Relaxed surfaces of CaTa2C3 (P-3m1)

Miller indices refer to the conventional cell with roughly a = 3.2 Å, c = 8.2 Å. A slab's termination, or an adsorbate's site, needn't be the most stable one. Unless it was free, the lattice is the bulk crystal's, which may come from another functional.

A (10-12) slab (15 C, 5 Ca and 10 Ta atoms), relaxed in r2SCAN:
30
Lattice="3.2205 0 0 0 10.0388 0 0 0 24.6698" pbc="T T F"
C 1.61 4.921 7.536
Ca 0 6.977 7.45
C 1.61 1.887 7.766
Ta 0 3.558 7.803
C 1.61 8.938 7.879
Ta 0 0.371 7.966
C 0 3.471 9.859
C 0 0.394 10.019
Ca 1.61 5.438 9.974
Ta 1.61 8.707 10.013
Ta 1.61 2.04 10.086
C 0 7.348 10.165
C 1.61 1.881 12.178
Ta 0 0.429 12.307
Ca 0 3.84 12.335
C 1.61 8.859 12.335
Ta 0 7.251 12.363
C 1.61 5.799 12.492
C 0 0.331 14.505
Ta 1.61 5.64 14.584
Ca 1.61 2.242 14.695
C 0 7.286 14.651
Ta 1.61 9.012 14.657
C 0 4.209 14.811
Ta 0 7.309 16.704
C 1.61 8.781 16.79
Ta 0 4.122 16.867
C 1.61 5.793 16.903
C 1.61 2.759 17.134
Ca 0 0.703 17.22

A (11-22) slab (21 C, 7 Ca and 14 Ta atoms), relaxed in r2SCAN:
42
Lattice="5.578 0 0 0 8.9462 0 0 0 25.2778" pbc="T T F"
Ca 0.18 8.494 7.662
Ta 4.429 2.343 7.965
C 2.707 3.322 8.23
C 5.428 6.236 8.23
C 3.722 0.629 8.631
Ta 1.013 4.399 8.85
C 4.622 5.517 8.964
Ta 1.962 1.604 9.406
Ca 2.867 7.322 9.45
C 0.017 2.75 9.694
C 0.939 8.838 10.108
Ta 3.759 4.006 10.237
C 1.861 5.06 10.514
Ta 4.747 0.938 10.706
Ca 0.04 6.702 11.06
C 2.773 2.168 11.218
Ta 0.902 3.408 11.706
C 3.73 8.198 11.658
C 4.65 4.492 12.082
Ta 1.934 0.293 12.165
C 0 1.575 12.639
Ca 2.789 6.048 12.639
Ta 3.644 2.856 13.113
C 0.928 7.604 13.196
C 1.848 3.897 13.62
Ta 4.676 8.688 13.571
C 2.805 0.981 14.06
Ca 5.538 5.394 14.218
Ta 0.831 2.211 14.572
C 3.717 7.035 14.764
Ta 1.819 8.09 15.041
C 4.639 3.258 15.17
C 5.561 0.4 15.584
Ca 2.711 4.773 15.828
Ta 3.616 1.546 15.871
C 0.956 6.578 16.314
Ta 4.565 7.697 16.428
C 1.856 2.521 16.647
C 0.15 5.86 17.047
C 2.871 8.774 17.048
Ta 1.149 0.807 17.313
Ca 5.398 3.601 17.616

A (10-11) slab (30 C, 10 Ca and 20 Ta atoms), relaxed in r2SCAN with the first 22 atoms held:
60
Lattice="6.4409 0 0 1.6102 8.8001 0 0 0 28.2461" pbc="T T F"
C 3.22 2.19 11.812
C 6.441 2.19 11.812
Ta 1.61 0.624 12.269
Ta 4.831 0.624 12.269
C 1.61 8.082 12.8
C 4.831 8.082 12.8
Ca 3.22 6.148 13.135
Ca 6.441 6.148 13.135
C 1.61 4.215 13.469
C 4.831 4.215 13.469
Ta 3.22 2.873 14
Ta 6.441 2.873 14
C 1.61 1.306 14.457
C 4.831 1.306 14.457
Ta 1.61 8.54 14.914
Ta 4.831 8.54 14.914
C 3.22 7.198 15.446
C 6.441 7.198 15.446
Ca 1.61 5.264 15.78
Ca 4.831 5.264 15.78
C 3.22 3.331 16.114
C 6.441 3.331 16.114
Ca 3.219 7.192 7.041
Ca 6.437 7.667 7.729
C 1.604 5.836 8.116
C 4.837 5.822 8.099
Ta 3.211 4.581 8.847
Ta 6.445 4.608 8.834
C 1.616 0.068 8.873
C 1.613 3.044 9.208
C 4.829 3.029 9.21
Ta 3.274 1.64 9.781
Ta 6.386 1.65 9.777
C 4.831 0.183 10.054
C 1.609 0.126 10.215
Ca 1.628 7.075 10.382
Ca 4.812 7.072 10.379
C 3.22 5.127 10.817
C 6.44 5.135 10.816
Ta 1.606 3.781 11.421
Ta 4.835 3.793 11.423
Ta 1.615 2.041 16.56
Ta 4.824 2.047 16.586
C 3.231 0.404 17.097
C 6.431 0.401 17.096
Ta 3.222 7.608 17.455
Ta 6.442 7.608 17.48
C 1.62 6.294 18.156
C 4.822 6.296 18.158
Ca 6.444 4.303 18.667
C 1.607 2.375 18.772
C 4.835 2.376 18.76
Ca 3.22 4.347 18.807
Ta 3.226 1.063 19.028
Ta 6.435 1.059 19.027
C 3.221 8.414 19.638
C 6.442 8.347 19.829
Ta 1.743 7.026 20.062
Ta 4.701 7.026 20.063
C 3.221 5.901 20.822

A (0001) slab (12 C, 4 Ca and 8 Ta atoms), relaxed in r2SCAN:
24
Lattice="3.2205 0 0 0 5.578 0 0 0 31.7128" pbc="T T F"
Ca 0 5.568 7.71
C 1.61 0.915 9.225
C 0 3.758 9.309
Ta 0 1.916 10.298
Ta 1.61 4.646 10.368
C 0 0.011 11.708
C 1.61 2.784 11.669
Ta 1.61 0.929 13.004
Ta 0 3.718 13.043
C 0 1.867 14.129
C 1.61 4.645 14.127
Ca 0 0.004 15.854
Ca 1.61 2.785 15.859
C 1.61 0.922 17.584
C 0 3.722 17.586
Ta 0 1.86 18.709
Ta 1.61 4.649 18.67
C 0 0.005 20.044
C 1.61 2.778 20.004
Ta 0 3.721 21.344
Ta 1.61 0.873 21.415
C 1.61 4.609 22.404
C 0 1.874 22.488
Ca 1.61 2.799 24.003

A (10-11) slab (30 C, 10 Ca and 20 Ta atoms), relaxed in r2SCAN with the first 22 atoms held:
60
Lattice="6.4409 0 0 1.6102 8.8001 0 0 0 27.912" pbc="T T F"
Ta 3.22 1.508 11.935
Ta 6.441 1.508 11.935
C 1.61 0.166 12.466
C 4.831 0.166 12.466
Ca 1.61 7.032 12.8
Ca 4.831 7.032 12.8
C 3.22 5.099 13.135
C 6.441 5.099 13.135
Ta 1.61 3.757 13.666
Ta 4.831 3.757 13.666
C 3.22 2.19 14.123
C 6.441 2.19 14.123
Ta 1.61 0.624 14.58
Ta 4.831 0.624 14.58
C 1.61 8.082 15.112
C 4.831 8.082 15.112
Ca 3.22 6.148 15.446
Ca 6.441 6.148 15.446
C 1.61 4.215 15.78
C 4.831 4.215 15.78
Ta 3.22 2.873 16.312
Ta 6.441 2.873 16.312
Ca 1.611 8.474 7.235
Ca 4.831 8.464 7.22
C 3.221 6.814 7.814
C 6.441 6.814 7.814
Ta 1.611 5.514 8.509
Ta 4.83 5.514 8.51
C 3.22 3.98 8.854
C 6.441 3.98 8.853
Ta 1.611 2.54 9.466
Ta 4.832 2.541 9.468
C 3.22 1.108 9.707
C 6.441 1.105 9.701
Ca 3.222 7.999 10.089
Ca 6.44 7.999 10.088
C 1.61 6.029 10.485
C 4.831 6.027 10.484
Ta 3.221 4.7 11.09
Ta 6.441 4.701 11.089
C 1.611 3.101 11.441
C 4.831 3.101 11.442
C 1.608 1.265 16.778
C 4.834 1.264 16.776
Ta 1.611 8.479 17.125
Ta 4.83 8.461 17.144
C 3.238 7.161 17.81
C 6.424 7.16 17.81
Ca 4.829 5.156 18.315
C 3.227 3.227 18.43
C 6.435 3.246 18.44
Ca 1.611 5.174 18.398
Ta 1.592 1.902 18.736
Ta 4.849 1.9 18.735
C 6.441 0.501 19.365
C 3.219 0.546 19.798
Ta 3.028 7.818 19.774
Ta 6.635 7.817 19.774
C 1.612 6.629 20.461
C 4.833 8.308 20.701

A (10-13) slab (36 C, 12 Ca and 24 Ta atoms), relaxed in r2SCAN:
72
Lattice="6.4409 0 0 1.6102 11.8182 0 0 0 26.8381" pbc="T T F"
Ca 6.446 0.461 7.378
C 1.591 2.012 8.122
C 4.852 2.01 8.122
Ta 3.221 3.341 8.461
Ta 6.441 3.408 8.492
C 1.613 4.913 8.583
C 4.83 4.919 8.568
Ta 3.224 6.481 8.932
Ta 6.438 6.498 8.939
C 1.61 7.909 8.912
C 4.831 7.886 8.955
Ca 3.246 9.818 9.339
Ca 6.415 9.823 9.334
C 1.612 11.703 9.903
C 4.829 11.712 10.032
Ta 1.626 1.272 10.123
Ta 4.817 1.272 10.121
C 3.222 2.958 10.477
C 6.44 2.977 10.493
Ta 1.612 4.562 10.884
Ta 4.829 4.562 10.887
C 3.22 6.014 10.928
C 6.441 6.019 10.938
Ca 1.611 7.926 11.443
Ca 4.829 7.919 11.453
C 3.215 9.767 11.986
C 6.446 9.768 11.991
Ta 1.611 11.174 12.125
Ta 4.832 11.182 12.11
C 1.605 0.963 12.432
C 4.837 0.965 12.415
Ta 3.22 2.535 12.738
Ta 6.44 2.527 12.729
C 1.612 3.999 12.89
C 4.83 3.998 12.888
Ca 3.218 5.896 13.419
Ca 6.443 5.893 13.419
C 1.608 7.79 13.948
C 4.832 7.791 13.95
Ta 3.221 9.262 14.11
Ta 6.442 9.254 14.1
C 1.615 10.826 14.406
C 4.825 10.824 14.423
Ta 1.609 0.615 14.713
Ta 4.83 0.607 14.728
C 3.215 2.021 14.847
C 6.447 2.022 14.853
Ca 1.609 3.863 15.396
Ca 4.832 3.87 15.385
C 3.22 5.77 15.9
C 6.441 5.775 15.91
Ta 1.609 7.227 15.954
Ta 4.832 7.227 15.951
C 3.221 8.812 16.345
C 6.44 8.831 16.361
Ta 1.595 10.517 16.715
Ta 4.844 10.517 16.717
C 4.832 0.077 16.806
C 1.608 0.086 16.935
Ca 3.247 1.966 17.504
Ca 6.415 1.971 17.499
C 1.611 3.88 17.926
C 4.83 3.903 17.883
Ta 3.224 5.291 17.9
Ta 6.438 5.308 17.906
C 1.608 6.876 18.255
C 4.832 6.87 18.27
Ta 3.22 8.381 18.346
Ta 6.441 8.448 18.377
C 1.63 9.777 18.716
C 4.809 9.78 18.716
Ca 3.216 11.328 19.46

A (10-10) slab (30 C, 10 Ca and 20 Ta atoms), relaxed in r2SCAN:
60
Lattice="6.4409 0 0 0 8.3464 0 0 0 29.8947" pbc="T T F"
C 1.61 6.403 7.579
C 4.831 4.685 7.838
Ta 0.195 5.396 8.561
Ta 3.026 5.396 8.561
C 4.831 3.973 9.053
Ca 4.831 8.221 9.148
Ca 1.61 8.254 9.131
C 1.61 4.108 9.395
C 3.249 6.681 10.205
C 6.413 6.681 10.205
Ta 0.013 2.99 10.483
Ta 3.208 2.99 10.483
C 1.61 1.739 11.087
C 4.831 1.732 11.055
Ta 1.61 5.596 11.324
Ta 4.831 5.626 11.275
Ca 0 0.069 12.07
Ca 3.221 0.069 12.07
C 0.006 4.219 12.126
C 3.215 4.219 12.126
C 4.831 6.671 13.037
C 1.61 6.689 13.062
Ta 1.61 2.857 13.161
Ta 4.831 2.868 13.153
C 3.223 1.718 13.972
C 6.439 1.718 13.972
Ta 3.226 5.523 13.988
Ta 6.436 5.523 13.988
Ca 1.61 0.009 14.918
Ca 4.831 0.009 14.917
C 1.61 4.182 14.918
C 4.831 4.182 14.918
Ta 3.226 2.842 15.848
Ta 6.436 2.842 15.848
C 3.223 6.646 15.863
C 6.438 6.646 15.863
Ta 1.61 5.507 16.675
Ta 4.831 5.496 16.682
C 1.61 1.675 16.774
C 4.831 1.692 16.798
C 0.006 4.144 17.709
C 3.215 4.144 17.709
Ca 0 8.295 17.765
Ca 3.221 8.295 17.765
Ta 1.61 2.768 18.511
Ta 4.831 2.738 18.559
C 1.61 6.624 18.747
C 4.831 6.632 18.781
Ta 0.012 5.374 19.353
Ta 3.208 5.374 19.353
C 3.249 1.682 19.63
C 6.413 1.682 19.63
C 1.61 4.256 20.44
Ca 1.61 0.11 20.704
Ca 4.831 0.143 20.687
C 4.831 4.39 20.784
Ta 0.195 2.968 21.274
Ta 3.026 2.968 21.274
C 4.831 3.677 21.998
C 1.61 1.96 22.256
